Relaxed surfaces of Nb3Ge2 (P4/mbm)

Miller indices refer to the conventional cell with roughly a = 7.0 Å, c = 3.5 Å. A slab's termination, or an adsorbate's site, needn't be the most stable one. Unless it was free, the lattice is the bulk crystal's, which may come from another functional.

A (201) slab (16 Ge and 24 Nb atoms), relaxed in r2SCAN:
40
Lattice="6.8501 0 0 0 9.8884 0 0 0 23.5018" pbc="T T F"
Ge 5.921 2.08 7.247
Ge 4.354 7.024 7.247
Nb 4.573 4.243 7.908
Nb 5.702 9.187 7.908
Nb 3.483 1.623 8.245
Nb 6.792 6.568 8.245
Ge 0.967 0.844 8.325
Ge 2.458 5.788 8.325
Nb 1.214 3.507 8.58
Nb 2.211 8.452 8.58
Ge 6.005 4.679 9.922
Ge 4.27 9.623 9.922
Nb 5.747 1.927 10.128
Nb 4.528 6.871 10.128
Nb 3.412 4.089 10.454
Nb 0.013 9.033 10.454
Nb 2.217 1.208 10.863
Nb 1.208 6.152 10.863
Ge 0.901 3.427 11.223
Ge 2.524 8.371 11.223
Ge 4.326 2.313 12.278
Ge 5.949 7.257 12.278
Nb 5.642 4.532 12.638
Nb 4.633 9.476 12.638
Nb 6.837 1.651 13.048
Nb 3.438 6.595 13.048
Nb 2.322 3.813 13.374
Nb 1.103 8.757 13.374
Ge 2.58 1.061 13.58
Ge 0.845 6.005 13.58
Nb 4.639 2.232 14.922
Nb 5.636 7.176 14.922
Ge 4.392 4.896 15.176
Ge 5.883 9.84 15.176
Nb 0.058 4.116 15.256
Nb 3.367 9.06 15.256
Nb 1.148 1.496 15.594
Nb 2.277 6.441 15.594
Ge 2.496 3.659 16.255
Ge 0.929 8.603 16.255

A (201) slab with H added as an adsorbate (16 Ge, 1 H and 24 Nb atoms), relaxed in r2SCAN with the first 20 atoms held:
41
Lattice="6.8501 0 0 0 9.8884 0 0 0 23.5018" pbc="T T F"
Ge 5.921 2.08 5.997
Ge 4.354 7.024 5.997
Nb 4.573 4.243 6.658
Nb 5.702 9.187 6.658
Nb 3.483 1.623 6.995
Nb 6.792 6.568 6.995
Ge 0.967 0.844 7.075
Ge 2.458 5.788 7.075
Nb 1.214 3.507 7.33
Nb 2.211 8.452 7.33
Ge 6.005 4.679 8.672
Ge 4.27 9.623 8.672
Nb 5.747 1.927 8.878
Nb 4.528 6.871 8.878
Nb 3.412 4.089 9.204
Nb 0.013 9.033 9.204
Nb 2.217 1.208 9.613
Nb 1.208 6.152 9.613
Ge 0.901 3.427 9.973
Ge 2.524 8.371 9.973
Ge 4.327 2.313 11.039
Ge 5.945 7.264 11.026
Nb 5.643 4.533 11.387
Nb 4.621 9.483 11.384
Nb 6.838 1.654 11.801
Nb 3.438 6.59 11.793
Nb 2.321 3.804 12.133
Nb 1.108 8.765 12.129
Ge 2.569 1.066 12.341
Ge 0.853 6.007 12.308
Nb 4.642 2.221 13.707
Nb 5.643 7.153 13.667
Ge 4.37 4.899 13.894
Ge 5.877 9.796 13.884
Nb 0.054 4.154 14.031
Nb 3.362 9.048 13.995
Nb 1.1 1.506 14.347
Nb 2.253 6.435 14.342
H 6.255 2.563 14.983
Ge 2.501 3.662 15.01
Ge 0.931 8.615 15.022
